Relaxed point defects in RbGaO2 (R-3m)

Each is one defect in a periodic cell, named by the atoms that it adds and removes. Nearby atoms may have rearranged, and its site needn't be the most stable one. Unless it was free, the lattice is the bulk crystal's, which may come from another functional.

N in place of one O atom (Ga16NO31Rb16, charge -1), loosely relaxed in r2SCAN:
64
Lattice="6.1992 -3.5791 -6.2814 0 7.1582 -6.2814 6.1992 3.5791 6.2814" pbc="T T T"
Rb 6.2 3.58 -12.524
O 6.201 1.717 -10.48
O 4.591 4.508 -10.476
O 7.816 4.506 -10.479
Ga 4.708 2.71 -9.375
Ga 7.704 2.72 -9.37
Ga 6.2 5.311 -9.37
N 6.202 3.58 -8.403
Rb 4.654 -0.899 -6.276
Rb 7.747 -0.898 -6.278
Rb 6.209 1.781 -6.284
Rb 1.555 4.472 -6.276
Rb 4.642 4.477 -6.286
Rb 7.761 4.475 -6.285
Rb 10.847 4.476 -6.278
Rb 6.201 7.143 -6.306
Rb 3.102 7.154 -6.28
Rb 9.306 7.151 -6.276
O 3.086 0.012 -4.17
O 9.317 0.012 -4.17
O 1.557 2.663 -4.167
O 4.653 2.682 -4.157
O 10.847 2.662 -4.17
O 6.203 5.367 -4.154
O 4.673 8.056 -4.168
O 7.733 8.057 -4.169
O 6.203 -0.019 -4.126
O 7.753 2.681 -4.15
O 3.088 5.377 -4.125
O 9.316 5.375 -4.124
Ga 4.648 0.888 -3.149
Ga 7.755 0.885 -3.143
Ga 3.097 3.58 -3.148
Ga 6.2 3.578 -3.146
Ga 9.311 3.578 -3.143
Ga 4.648 6.268 -3.144
Ga 7.756 6.269 -3.143
O 4.613 -0.86 -2.132
O 7.793 -0.864 -2.129
O 3.101 1.789 -2.134
O 6.201 1.795 -2.131
O 9.301 1.788 -2.131
O 1.563 4.422 -2.134
O 10.844 4.421 -2.128
O 4.657 4.47 -2.128
O 7.745 4.469 -2.132
O 3.152 7.176 -2.131
O 6.201 7.16 -2.133
O 9.251 7.178 -2.131
Rb 4.65 2.678 -0.007
Rb 7.755 2.683 -0.006
Rb 3.09 5.378 -0.024
Rb 6.205 5.374 -0.007
Rb 9.306 5.376 -0.026
O 6.201 3.577 2.114
Ga 3.107 1.792 3.126
Ga 6.201 1.789 3.134
Ga 9.295 1.791 3.129
Ga 4.653 4.474 3.134
Ga 7.75 4.471 3.134
Ga 6.201 7.154 3.129
O 4.661 2.691 4.142
O 7.74 2.69 4.144
O 6.202 5.357 4.142

N in place of one O atom (Ga16NO31Rb16, charge +1, atomic moments summing to 1.5 μB), loosely relaxed in r2SCAN:
64
Lattice="6.1992 -3.5791 -6.2814 0 7.1582 -6.2814 6.1992 3.5791 6.2814" pbc="T T T"
O 6.203 1.778 -10.44
O 4.687 4.447 -10.392
O 7.717 4.447 -10.392
Ga 3.091 5.376 -9.402
Ga 9.311 5.377 -9.401
N 6.206 3.701 -8.522
Rb 6.204 1.791 -6.273
Rb 4.64 4.485 -6.248
Rb 7.763 4.483 -6.246
O 6.202 0.033 -4.168
O 1.555 2.678 -4.151
O 4.652 2.683 -4.156
O 7.752 2.683 -4.153
O 10.85 2.679 -4.152
O 3.119 5.349 -4.177
O 9.286 5.349 -4.178
O 6.202 5.367 -4.151
O 3.107 -0.013 -4.147
O 9.298 -0.013 -4.147
O 4.636 8.039 -4.136
O 7.767 8.041 -4.139
Ga 1.625 6.179 -3.206
Ga 10.779 6.179 -3.209
Ga 6.202 -1.639 -3.137
Ga 4.635 0.922 -3.134
Ga 7.768 0.921 -3.133
Ga 3.111 3.555 -3.141
Ga 6.2 3.578 -3.134
Ga 9.295 3.555 -3.141
Ga 4.666 6.256 -3.135
Ga 7.738 6.258 -3.138
Ga 6.202 8.946 -3.141
O 4.64 -0.858 -2.13
O 7.762 -0.858 -2.128
O 3.095 1.794 -2.131
O 6.202 1.798 -2.137
O 9.308 1.795 -2.131
O 1.552 4.475 -2.143
O 4.646 4.476 -2.138
O 7.757 4.477 -2.142
O 10.853 4.477 -2.143
O 3.073 7.142 -2.134
O 9.331 7.141 -2.136
O 6.203 7.155 -2.134
Rb 3.098 0.008 -0.009
Rb 6.199 0.016 0.014
Rb 9.309 0.008 -0.011
Rb 1.548 2.678 -0.007
Rb 4.654 2.678 0.004
Rb 7.75 2.684 0.003
Rb 10.855 2.676 -0.007
Rb 3.104 5.36 0.007
Rb 6.207 5.357 0.004
Rb 9.295 5.36 0.007
Rb 4.653 8.038 -0.024
Rb 7.753 8.034 -0.023
O 6.202 3.566 2.137
Ga 4.655 4.468 3.137
Ga 7.748 4.467 3.137
Ga 6.202 7.13 3.126
O 6.201 5.366 4.147
O 4.651 2.68 4.153
O 7.752 2.679 4.153
Rb 6.199 3.573 6.267

N in place of one O atom (Ga16NO31Rb16, charge +3), loosely relaxed in r2SCAN:
64
Lattice="6.1992 -3.5791 -6.2814 0 7.1582 -6.2814 6.1992 3.5791 6.2814" pbc="T T T"
O 6.202 1.773 -10.694
O 4.72 4.471 -10.301
O 7.689 4.476 -10.305
N 6.198 2.502 -9.671
Rb 4.633 -0.883 -6.256
Rb 7.765 -0.883 -6.258
Rb 6.197 1.833 -6.263
Rb 3.091 1.793 -6.203
Rb 9.308 1.793 -6.205
Rb 4.662 4.503 -6.226
Rb 7.736 4.502 -6.224
O 6.2 0.103 -4.201
O 3.151 5.376 -4.166
O 9.247 5.374 -4.165
O 3.117 0.011 -4.12
O 9.283 0.013 -4.118
O 1.522 2.706 -4.09
O 4.648 2.714 -4.137
O 7.75 2.712 -4.135
O 10.876 2.705 -4.091
O 6.199 5.378 -4.145
O 4.624 8.052 -4.109
O 7.777 8.052 -4.11
Ga 6.201 -1.539 -3.249
Ga 3.081 -1.723 -3.111
Ga 9.318 -1.722 -3.111
Ga 1.565 0.865 -3.121
Ga 10.833 0.866 -3.12
Ga 4.639 0.962 -3.118
Ga 7.759 0.961 -3.116
Ga 9.268 3.549 -3.119
Ga 3.129 3.551 -3.12
Ga 6.198 3.595 -3.105
Ga 1.928 6.278 -3.088
Ga 4.739 6.272 -3.132
Ga 7.658 6.272 -3.133
Ga 10.47 6.27 -3.083
O 1.515 4.499 -2.154
O 10.877 4.494 -2.151
O 4.689 -0.88 -2.126
O 7.709 -0.88 -2.123
O 3.095 1.805 -2.118
O 6.198 1.815 -2.131
O 9.302 1.804 -2.117
O 4.633 4.51 -2.124
O 7.762 4.511 -2.125
O 6.199 7.17 -2.128
O 3.127 7.202 -2.048
O 9.273 7.201 -2.048
Rb 4.63 8.037 -0.065
Rb 7.769 8.035 -0.068
Rb 3.096 0.03 0.004
Rb 6.198 0.04 0.018
Rb 9.302 0.029 0.004
Rb 4.652 2.699 0.017
Rb 7.745 2.699 0.016
Rb 6.198 5.383 0.032
O 6.199 3.588 2.166
Ga 6.2 1.809 3.139
Ga 6.198 6.94 3.286
O 4.639 2.694 4.166
O 7.76 2.694 4.166
O 6.2 5.305 4.229
Rb 6.199 3.607 6.211

N in place of one O atom (Ga16NO31Rb16, charge +2, atomic moments summing to 0.8 μB), loosely relaxed in r2SCAN:
64
Lattice="6.1992 -3.5791 -6.2814 0 7.1582 -6.2814 6.1992 3.5791 6.2814" pbc="T T T"
Rb 6.2 3.579 -12.508
O 6.201 1.539 -10.546
O 4.666 4.541 -10.338
O 7.734 4.541 -10.337
N 6.199 2.528 -9.594
Rb 6.198 1.826 -6.356
Rb 3.09 1.783 -6.214
Rb 9.311 1.782 -6.215
Rb 4.659 4.505 -6.234
Rb 7.74 4.507 -6.232
O 6.2 0.118 -4.22
O 3.153 5.399 -4.177
O 6.199 5.393 -4.158
O 9.247 5.399 -4.176
O 3.116 0.017 -4.117
O 9.282 0.017 -4.116
O 1.547 2.655 -4.108
O 4.649 2.719 -4.148
O 7.751 2.719 -4.148
O 10.852 2.655 -4.107
O 4.633 8.062 -4.103
O 7.766 8.062 -4.102
Ga 6.199 -1.534 -3.279
Ga 3.091 -1.718 -3.122
Ga 9.307 -1.719 -3.122
Ga 1.56 0.879 -3.119
Ga 10.837 0.879 -3.119
Ga 4.642 0.966 -3.123
Ga 7.756 0.966 -3.123
Ga 3.118 3.551 -3.105
Ga 6.2 3.599 -3.121
Ga 9.28 3.552 -3.105
Ga 1.89 6.273 -3.103
Ga 4.731 6.279 -3.132
Ga 7.668 6.279 -3.132
Ga 10.509 6.272 -3.101
O 4.706 -0.87 -2.117
O 7.691 -0.871 -2.116
O 3.121 1.797 -2.111
O 6.199 1.822 -2.133
O 9.277 1.798 -2.11
O 1.602 4.451 -2.133
O 4.654 4.51 -2.132
O 7.744 4.51 -2.132
O 10.797 4.451 -2.133
O 3.115 7.191 -2.054
O 6.199 7.172 -2.116
O 9.283 7.191 -2.053
Rb 3.106 0.043 -0.002
Rb 9.288 0.044 -0.002
Rb 6.199 0.061 0.022
Rb 1.566 2.689 -0.003
Rb 4.648 2.703 0.025
Rb 7.748 2.701 0.025
Rb 10.831 2.691 -0.002
Rb 6.198 5.377 0.028
Rb 4.63 8.034 -0.031
Rb 7.768 8.034 -0.033
O 6.199 3.578 2.167
Ga 6.199 1.82 3.158
Ga 6.2 7 3.205
O 4.636 2.701 4.182
O 7.761 2.701 4.181
O 6.199 5.33 4.21
